Relaxed structures: In0.4375Ga0.5625As/In0.75Al0.25As0.375P0.625 on In0.375Al0.625As(001)

Each layer is strained to the substrate's lattice, and an alloy is one quasirandom cell.

Bulk In0.75Al0.25As0.375P0.625, strained in its (001) plane (4 Al, 6 As, 12 In and 10 P atoms), relaxed in r2SCAN+rVV10:
32
Lattice="8.235 0 0 0 8.235 0 0 0 11.7535" pbc="T T T"
In 4.08 0.036 0.638
In 0.042 0.036 0.659
Al 4.137 4.09 0.683
Al 8.218 4.089 0.694
P 6.167 4.096 1.969
As 2.071 4.018 2.083
As 6.168 0 2.154
As 2.074 0.097 2.275
In 6.134 2.141 3.605
In 6.134 6.076 3.602
Al 2.108 2.105 3.652
In 2.099 6.128 3.654
As 0.088 2.084 5.044
P 4.03 2.086 5.052
P 4.125 6.151 5.166
As 8.225 6.153 5.165
In 4.123 0.034 6.592
In 4.082 4.082 6.629
In 8.224 0.04 6.672
In 0.032 4.077 6.706
P 6.153 0.01 8.138
P 6.157 4.106 8.081
P 2.077 4.011 8.193
As 2.078 0.103 8.254
Al 2.066 2.146 9.645
In 6.169 2.091 9.596
In 2.063 6.096 9.637
In 6.169 6.142 9.594
P 0.087 2.18 11.001
P 4.03 2.183 11.003
P 4.121 6.065 11.111
P 8.23 6.067 11.11

A superlattice of the two layers (7 Al, 35 As, 14 Ga, 27 In and 13 P atoms), relaxed in r2SCAN:
96
Lattice="8.235 0 0 0 8.235 0 0 0 35.2065" pbc="T T T"
Ga 4.112 4.123 0.731
Ga 4.119 8.231 0.72
In 8.209 0.012 0.762
In 8.219 4.112 0.839
As 2.182 4.201 2.221
As 2.154 8.153 2.204
As 6.06 0.027 2.263
As 6.033 4.096 2.264
Ga 6.111 6.168 3.62
In 2.113 2.064 3.706
Ga 6.097 2.074 3.676
Ga 2.118 6.171 3.65
As 8.222 6.099 4.945
As 8.111 2.153 5.076
As 4.126 6.183 5.097
As 4.225 2.054 5.237
Ga 4.145 4.159 6.525
Ga 8.184 4.166 6.491
Ga 4.158 8.194 6.534
In 8.193 8.203 6.515
As 2.056 4.124 7.832
As 2.164 0.003 7.919
As 6.157 4.228 7.957
As 6.068 8.136 8.041
In 2.133 2.082 9.48
In 6.12 2.08 9.488
In 2.12 6.16 9.475
Ga 6.12 6.167 9.476
As 8.131 6.192 10.839
As 0.01 2.039 10.967
As 4.229 6.166 11.061
As 4.127 2.06 11.192
In 8.194 4.159 12.446
Ga 4.167 4.155 12.502
Ga 4.162 8.188 12.537
In 8.203 8.186 12.51
As 2.144 4.231 13.864
As 6.101 4.127 14.007
As 2.152 8.111 13.961
As 6.095 8.221 14.078
In 2.088 2.097 15.361
Ga 6.142 2.091 15.405
Ga 2.098 6.119 15.4
Ga 6.15 6.138 15.444
As 8.144 2.162 16.821
As 0.023 6.064 16.783
As 4.105 6.06 16.837
As 4.207 2.163 16.878
Al 4.166 4.115 18.339
Al 8.193 4.115 18.314
In 0.013 8.227 18.276
In 4.112 8.222 18.298
P 6.177 4.147 19.639
As 2.066 4.016 19.692
As 6.181 8.199 19.832
As 2.064 0.098 19.883
In 6.14 2.141 21.232
Al 2.108 2.102 21.277
In 2.096 6.13 21.277
In 6.142 6.08 21.316
As 0.093 2.087 22.679
P 4.031 2.088 22.684
P 4.102 6.15 22.826
As 0.017 6.152 22.834
In 4.116 0.04 24.244
In 8.231 0.05 24.322
In 4.079 4.077 24.285
In 0.037 4.067 24.36
P 6.161 4.104 25.737
P 6.157 0.009 25.786
As 2.075 0.105 25.913
P 2.075 4.005 25.854
Al 2.061 2.145 27.306
In 6.177 2.087 27.254
In 2.058 6.094 27.296
In 6.179 6.143 27.255
P 4.029 2.183 28.644
P 0.092 2.177 28.675
P 4.122 6.064 28.761
P 8.234 6.068 28.794
In 4.073 0.042 30.032
In 0.056 0.041 30.11
Al 4.139 4.084 30.08
Al 8.221 4.083 30.13
P 6.148 4.074 31.38
As 2.1 4.011 31.509
As 6.146 0.026 31.559
As 2.107 0.102 31.717
In 6.083 6.084 32.964
Al 2.154 2.112 33.101
In 6.088 2.139 33.055
In 2.143 6.118 33.084
As 0.091 2.098 34.418
As 8.189 6.145 34.465
P 4.031 2.088 34.605
P 4.156 6.154 34.645
